Relaxed surfaces of KSbAgLiS4 (P31)

Miller indices refer to the conventional cell with roughly a = 6.5 Å, c = 16.3 Å. A slab's termination, or an adsorbate's site, needn't be the most stable one. Unless it was free, the lattice is the bulk crystal's, which may come from another functional.

A (0001) slab (6 Ag, 6 K, 6 Li, 24 S and 6 Sb atoms), relaxed in r2SCAN+rVV10 with the first 22 atoms held:
48
Lattice="6.5116 0 0 0 11.2785 0 0 0 31.8626" pbc="T T F"
S 3.218 0.113 12.367
S 6.474 5.752 12.367
K 1.827 3.114 13.214
K 5.083 8.753 13.214
S 5.066 2.915 14.05
S 1.811 8.555 14.05
Li 5.628 5.183 14.616
Li 2.372 10.822 14.616
S 1.3 5.119 15.773
S 4.556 10.758 15.773
Sb 5.592 1.594 15.903
Sb 2.336 7.233 15.903
S 1.397 1.246 16.021
S 4.652 6.885 16.021
Ag 2.487 3.381 17.097
Ag 5.743 9.02 17.097
S 4.805 2.73 17.802
S 1.549 8.37 17.802
K 2.902 0.025 18.648
K 6.158 5.664 18.648
S 1.454 2.93 19.484
S 4.709 8.569 19.484
K 1.642 8.23 8.15
S 6.435 5.594 8.564
S 3.087 11.088 8.615
Li 1.476 4.029 9.507
Li 4.607 10.134 10.182
S 0.443 2.026 10.388
S 3.79 7.702 10.38
Sb 1.753 0.09 10.486
Sb 5.09 5.717 10.456
S 3.579 3.937 10.626
S 0.318 9.516 10.687
Ag 4.82 1.902 11.631
Ag 1.721 7.41 11.716
Li 5.704 2.287 20.019
Li 2.467 7.935 20.147
S 1.388 9.899 21.14
S 4.658 4.27 21.178
Sb 2.291 4.088 21.349
S 4.694 0.606 21.406
Sb 5.561 9.683 21.373
S 1.413 6.232 21.538
Ag 2.142 0.697 22.116
Ag 5.351 6.428 22.116
S 1.852 2.823 23.306
S 4.885 8.529 23.261
K 5.16 2.55 23.772

A (0001) slab (3 Ag, 3 K, 3 Li, 12 S and 3 Sb atoms), relaxed in r2SCAN+rVV10 with the first 10 atoms held:
24
Lattice="6.5116 0 0 -3.2558 5.6392 0 0 0 31.0272" pbc="T T F"
K 2.902 0.025 12.379
S 1.454 2.93 13.214
Li -0.791 2.283 13.781
S -1.827 4.206 14.937
Sb 2.336 4.046 15.068
S 4.735 0.587 15.185
Ag 2.34 0.463 16.262
S 1.745 2.796 16.966
K 5.039 2.5 17.813
S -0.008 5.433 18.648
S 4.871 2.71 7.866
Li -0.87 4.885 8.57
Ag 2.851 3.226 9.229
S 1.429 1.119 9.722
Sb 5.615 1.467 9.719
S 1.28 4.999 9.713
S 4.761 2.632 11.551
Li 1.688 3.762 19.112
S 0.458 1.904 20.381
Sb -1.403 5.596 20.528
S 3.629 3.746 20.654
Ag 4.779 1.432 21.31
S 3.085 0.202 22.604
K 1.643 3.211 22.905

A (10-11) slab (12 Ag, 12 K, 12 Li, 48 S and 12 Sb atoms), relaxed in r2SCAN+rVV10 with the first 30 atoms held:
96
Lattice="13.0233 0 0 3.2558 17.2504 0 0 0 26.2188" pbc="T T F"
Li 2.465 10.528 11.434
Li 8.976 10.528 11.434
Li 4.93 16.163 11.765
Li 11.442 16.163 11.765
S 5 13.706 11.99
S 11.512 13.706 11.99
S 3.636 0.238 12.229
S 10.148 0.238 12.229
Li 5.628 4.497 12.246
Li 12.14 4.497 12.246
K 8.295 14.409 12.547
K 14.806 14.409 12.547
S 1.3 5.568 12.685
S 7.812 5.568 12.685
K 6.158 8.464 13.109
K 12.669 8.464 13.109
S 7.99 11.3 13.496
S 14.502 11.3 13.496
K 1.827 2.495 13.743
K 8.338 2.495 13.743
S 3.783 16.648 13.899
S 10.295 16.648 13.899
Ag 5.596 12.278 13.965
Ag 12.107 12.278 13.965
S 5.066 3.22 14.204
S 11.578 3.22 14.204
Ag 4.94 0.598 14.483
Ag 11.452 0.598 14.483
Ag 2.487 6.252 14.76
Ag 8.999 6.252 14.76
K 2.968 10.533 7.895
S 4.752 13.179 8.115
S 11.356 13.264 8.125
S 3.791 1.297 8.528
S 10.291 1.292 8.528
K 5.14 4.218 8.547
K 11.621 4.231 8.517
S 1.873 4.938 8.783
S 8.366 4.931 8.793
Ag 2.676 14.122 9.312
Ag 9.206 14.052 9.253
Ag 1.924 2.32 9.662
Ag 8.445 2.378 9.658
S 7.925 12.094 9.893
S 9.859 16.314 9.885
S 3.377 16.365 9.872
Ag 5.83 8.179 9.995
Ag 12.25 8.201 9.967
S 14.43 12.165 10.013
S 1.66 8.491 10.135
S 8.229 8.494 10.123
Sb 5.615 12.392 10.117
Sb 12.066 12.387 10.115
Sb 5.049 0.728 10.41
Sb 11.551 0.746 10.41
Sb 2.292 6.265 10.636
Sb 8.803 6.276 10.639
S 4.65 10.276 10.594
S 11.212 10.29 10.744
S 6.424 2.566 11.002
S 12.933 2.586 10.983
S 11.154 6.247 10.953
S 4.638 6.279 10.978
S 6.528 14.354 15.284
S 13.041 14.37 15.296
S 11.374 6.653 15.377
S 4.686 10.423 15.359
S 11.217 10.442 15.37
S 4.793 6.686 15.578
Sb 2.322 10.57 15.572
Sb 8.853 10.564 15.563
Sb 5.089 16.144 15.806
Sb 11.602 16.167 15.814
S 8.078 8.419 16.034
Sb 5.598 4.497 16.098
Sb 12.046 4.509 16.096
S 14.48 8.435 16.056
S 3.285 0.641 16.37
S 9.77 0.69 16.36
S 1.384 4.533 16.358
S 7.907 4.62 16.436
Li 5.813 8.612 16.409
Li 12.123 8.548 16.481
Li 8.507 14.354 16.586
Li 15.005 14.359 16.608
Li 2.606 2.705 17.302
Li 9.134 2.784 17.372
S 8.453 12.008 17.353
S 14.974 11.995 17.378
K 5.203 12.674 17.614
K 11.684 12.678 17.619
S 3.764 15.545 17.606
S 10.266 15.561 17.604
S 4.593 3.807 18.075
S 11.163 3.81 18.088
K 2.9 6.472 18.191

A (10-14) slab (12 Ag, 12 K, 12 Li, 48 S and 12 Sb atoms), relaxed in r2SCAN+rVV10 with the first 43 atoms held:
96
Lattice="6.5116 0 0 0 27.8315 0 0 0 29.6816" pbc="T T F"
S 1.745 11.337 11.992
S 4.709 4.677 12.176
S 1.429 6.721 12.825
Ag 2.34 9.034 12.788
K 5.039 11.594 12.851
Li 2.465 4.485 13.014
Sb 5.592 6.667 13.025
Ag 1.685 17.867 13.109
K 6.158 1.834 13.2
Li 1.674 13.479 13.219
Sb 5.096 15.713 13.192
Ag 2.487 26.906 13.281
Sb 5.592 24.758 13.36
Li 2.372 22.343 13.518
K 5.083 19.844 13.593
S 1.397 24.545 13.659
S 4.805 26.791 14.233
S 3.636 14.297 14.361
S 1.811 20.173 14.386
S 4.556 22.968 14.492
S 6.474 16.916 14.665
S 1.479 3.933 15.146
S 3.247 9.889 15.114
S 0.527 12.649 15.245
S 5 6.767 15.295
S 1.454 0.107 15.479
S 4.685 2.15 16.128
Ag 5.596 4.464 16.091
K 1.783 7.023 16.155
Sb 2.336 2.097 16.328
Li 5.721 27.746 16.318
Ag 4.94 13.296 16.412
Li 4.93 8.908 16.522
Sb 1.84 11.142 16.495
K 2.902 25.095 16.504
Ag 5.743 22.336 16.584
Sb 2.336 20.187 16.663
Li 5.628 17.772 16.821
K 1.827 15.274 16.897
S 4.652 19.974 16.962
S 1.549 22.221 17.536
S 0.38 9.726 17.664
S 5.066 15.602 17.69
S 1.516 1.208 7.753
S 3.132 18.999 8.443
S 1.783 13.214 8.669
S 0.596 21.989 8.692
S 1.583 9.264 8.878
S 4.797 11.106 9.403
K 1.805 16.274 9.606
Sb 2.47 11.241 9.7
Ag 6.083 13.081 9.849
Sb 1.78 20.3 9.779
Sb 2.248 1.449 9.854
K 2.888 6.49 9.922
Ag 5.218 22.144 10.183
S 4.557 1.229 10.319
Ag 5.83 3.276 10.338
Li 4.62 19.002 10.305
Li 6.294 9.481 10.355
K 1.936 24.459 10.392
Li 5.658 27.018 10.393
S 1.691 3.583 10.801
S 0.36 18.894 11.04
S 5.13 24.722 11.044
S 1.284 27.587 11.256
S 3.256 21.343 11.357
S 0.054 14.589 11.745
S 4.719 8.469 11.801
S 3.778 17.229 11.942
S 1.297 18.423 17.837
S 3.232 12.281 18.013
S 0.036 5.374 18.393
S 4.745 27.181 18.372
S 3.768 8.013 18.538
S 1.827 2.21 18.641
S 4.753 23.36 18.794
Ag 2.319 27.622 18.995
K 5.141 2.371 19.407
S 1.353 25.432 19.363
Li 1.978 4.559 19.493
Ag 2.842 17.58 19.534
Li 2.529 23.419 19.486
Ag 1.576 8.173 19.556
K 6.026 20.444 19.736
Sb 5.52 25.403 19.768
Sb 5.1 6.529 19.861
Li 2.659 13.585 20
Sb 5.64 15.581 19.989
K 5.111 10.607 20.109
S 1.455 15.539 20.265
S 4.883 17.631 20.847
S 3.781 4.982 20.947
S 4.79 13.67 21.006
S 6.409 7.842 21.285
S 4.799 25.619 21.876

A (10-12) slab (9 Ag, 9 K, 9 Li, 36 S and 9 Sb atoms), relaxed in r2SCAN+rVV10 with the first 38 atoms held:
72
Lattice="6.5116 0 0 0 19.8237 0 0 0 31.4806" pbc="T T F"
S 1.429 10.251 12.112
Li 5.628 2.179 12.196
S 4.709 8.108 12.181
Sb 5.592 10.267 12.318
S 0.527 16.647 12.418
S 1.3 3.093 12.907
Li 2.465 8.206 13.035
K 1.827 19.672 13.1
S 3.247 14.001 13.214
Ag 4.94 17.646 13.303
S 5.066 0.423 13.739
K 6.158 5.769 14.094
Sb 1.84 15.643 14.099
S 5 11.118 14.425
Li 4.93 13.546 14.869
Ag 2.487 3.194 15.09
S 3.218 17.268 15.086
S 1.479 8.396 15.229
K 1.783 11.646 15.15
S 0.38 14.697 15.673
Sb 5.592 1.195 15.88
Ag 5.596 9.211 15.943
S 4.805 3.403 16.025
S 1.397 1.094 16.233
S 4.685 7.043 16.749
S 1.454 4.9 16.818
Li 2.372 18.794 16.834
Sb 2.336 7.059 16.955
S 3.783 13.439 17.055
S 4.556 19.708 17.544
Li 5.721 4.998 17.673
K 5.083 16.464 17.738
S 6.503 10.793 17.852
Ag 1.685 14.438 17.94
S 1.811 17.038 18.376
K 2.902 2.56 18.732
Sb 5.096 12.435 18.737
S 1.745 7.909 19.063
S 3.783 0.032 7.764
K 5.146 2.842 8.54
S 6.365 17.017 8.558
S 1.85 3.469 8.994
Ag 1.957 0.869 9.14
Sb 5.004 18.689 9.369
Li 1.343 17.766 10.268
S 6.471 0.405 10.481
S 4.924 11.679 10.569
K 5.066 14.889 10.639
Ag 5.839 6.28 10.952
S 3.58 17.819 11.038
Sb 2.3 4.312 11.123
S 1.733 6.578 11.192
S 4.654 4.183 11.407
Ag 2.771 12.167 11.654
Li 1.948 10.476 19.13
Ag 5.703 0.09 19.729
K 5.076 8.402 19.738
S 0.016 13.989 19.748
S 4.741 5.192 19.809
Ag 2.31 5.782 20.221
S 3.753 11.397 20.314
Sb 2.283 17.8 20.543
S 1.536 0.22 20.651
S 4.625 17.718 20.824
S 1.342 3.867 21.34
Li 5.853 15.692 21.25
S 4.728 1.754 21.484
Sb 5.513 4.002 21.724
Li 2.497 1.985 22.05
S 1.307 16.617 22.286
K 6.111 19.228 23.091
S 4.823 4.905 23.655
